PbPdPt2O6 (Cmmm)

PbPdPt2O6 was derived from SrPdPt2O6 (Cmmm; itself a constructed crystal) by replacing Sr by Pb.

r2SCAN: meta-GGA DFT (VASP), gave the structure
PBEsol: plane-wave DFT (Quantum ESPRESSO), relaxed for itself
MACE-MPA-0: machine-learned potential, relaxed for itself
LAK: meta-GGA DFT (VASP), relaxed for itself

Computing times, on virtual CPUs of a shared Intel Xeon server
Method | k-points | One run
r2SCAN (VASP) | 5×5×10 | not given
PBEsol (Quantum ESPRESSO) | 5×5×10 | 2.4 min on 6 CPUs
LAK (VASP) | 5×5×10 | not given
SCAN+rVV10 (VASP) | 5×5×10 | not given
MACE-MPA-0 | n/a | under 1 s on 1 CPU
PBEsol+DMFT (w2dynamics) | 10×6×6 | not given
One run is the wall time to compute the 10-atom cell from scratch, at fixed geometry with those k-points, plus any analysis of its bands, orbitals and charges, which differs between methods. DMFT's k-points and times are for primitive cells, which can have fewer atoms, and one run covers its bands and all the iterations of its loop.

data_PbPdPt2O6
_symmetry_space_group_name_H-M 'Cmmm'
_symmetry_Int_Tables_number 65
_cell_length_a 7.367
_cell_length_b 10.548
_cell_length_c 3.228
_cell_angle_alpha 90
_cell_angle_beta 90
_cell_angle_gamma 90
loop_
_atom_site_label
_atom_site_fract_x
_atom_site_fract_y
_atom_site_fract_z
O1 0 0.1749 0.5
O2 0.3014 0.1336 0
Pb1 0 0 0
Pd1 0 0.5 0
Pt1 0.25 0.25 0.5

Pd has 4 O at 2.03 Å; Pt has 6 O at 2.01 to 2.06 Å; Pb has 8 O at 2.45 to 2.63 Å.

Property | r2SCAN | PBEsol | MACE-MPA-0 | LAK
Formation energy (eV/atom) | −0.767 | −0.685 | −0.802 | −0.899
Volume per atom (Å³) | 12.54 | 12.37 | 12.88 | 13.03
Bulk modulus (GPa) | 195 | 195 | 154 | n/a
Shear modulus (GPa) | 57 | 55 | 50 | n/a
Debye temperature from elasticity (K) | 336 | 327 | 315 | n/a
Highest TO phonon at Γ (cm⁻¹) | n/a | n/a | 566 | n/a

It has no band gap in r2SCAN. Dynamical mean-field theory (PBEsol+DMFT in w2dynamics; U = 5.2 eV and J = 0.7 eV on Pd d; a static U of 8 eV on O p) describes the paramagnet at 600 K. Such results depend on U and J, and some true Mott insulators stay metals. The paramagnet is a Fermi liquid. It has a mass enhancement of 1.0 and no large unscreened d moment.

At 0 K, PBEsol in the program VASP finds no imaginary vibration at the zone centre.